Computed properties of BeCuGaSe3 (Cc)

BeCuGaSe3 was derived from BeCuGaSe3 (Cm; itself a constructed crystal) by rearranging the Cu and Ga atoms into a pattern of space group Cc.

The geometry is from HSE06 (VASP, 500 eV cutoff) under symmetry constraints. Values from r2SCAN (VASP) and the machine-learned potential PET-OMat-S+D3(BJ) follow a separate relaxation.

Computing times, on virtual CPUs of a shared AMD EPYC server
Method | k-points | One run
HSE06 (VASP) | 3×3×3 | 17 min on 16 CPUs
r2SCAN (VASP) | 5×5×4 | 3.7 min on 12 CPUs
TM (VASP) | 5×5×4 | 9.1 min on 4 CPUs
M08-HX (VASP) | 3×3×2 | 5.7 min on 16 CPUs
PET-OMat-S+D3(BJ) | n/a | under 1 s on 1 CPU
One run is the wall time to compute the 12-atom cell from scratch, at fixed geometry with those k-points, plus any analysis of its bands, orbitals and charges, which differs between methods. Semilocal runs correct the energies, forces and stresses of HSE06 (VASP) for a coarse k-mesh, and a single run's time leaves them out.

The HSE06 k-mesh is coarse, which can put its gap about 0.05 eV off.

Method | Band gap (eV) | Formation energy (eV/atom) | Volume per atom (Å³) | Bulk modulus (GPa)
HSE06 | 2.13 | −0.714 | 20.30 | n/a
r2SCAN | 1.32 | −0.673 | 20.20 | n/a
PET-OMat-S+D3(BJ) | n/a | −0.520 | 19.87 | 72

In HSE06 the gap is direct in this ordered cell; the valence edge is mainly Se p and Cu d; the conduction edge is mainly Se s and Ga s. M08-HX typically makes a semiconductor's gap 2.1 eV too wide. The hybrid M08-HX in the program VASP disagrees on the band gap, giving 5.00 eV. Local-orbital PBEsol in the program GPAW disagrees on the band gap, giving 0.76 eV.

At 0 K, PET-OMat-S+D3(BJ) finds no imaginary vibration at the zone centre.

The crystal is monoclinic (Cc). Its primitive cell in extended XYZ format, in Å:
12
Lattice="6.3987 -1.93 0.0264 4.0545 1.93 4.9502 -2.3438 -3.8586 4.923" pbc="T T T"
Be 6.902 -0.018 3.269
Be 0.503 -1.947 3.243
Cu 1.679 -1.963 9.804
Cu 7.466 -1.964 6.52
Ga 4.025 -1.865 4.968
Ga 0.999 -3.794 6.547
Se 6.724 -3.839 7.832
Se 2.731 -1.947 2.877
Se 3.437 -3.877 6.233
Se 3.472 0.02 6.284
Se 6.363 -1.943 4.357
Se -0.001 -3.872 4.346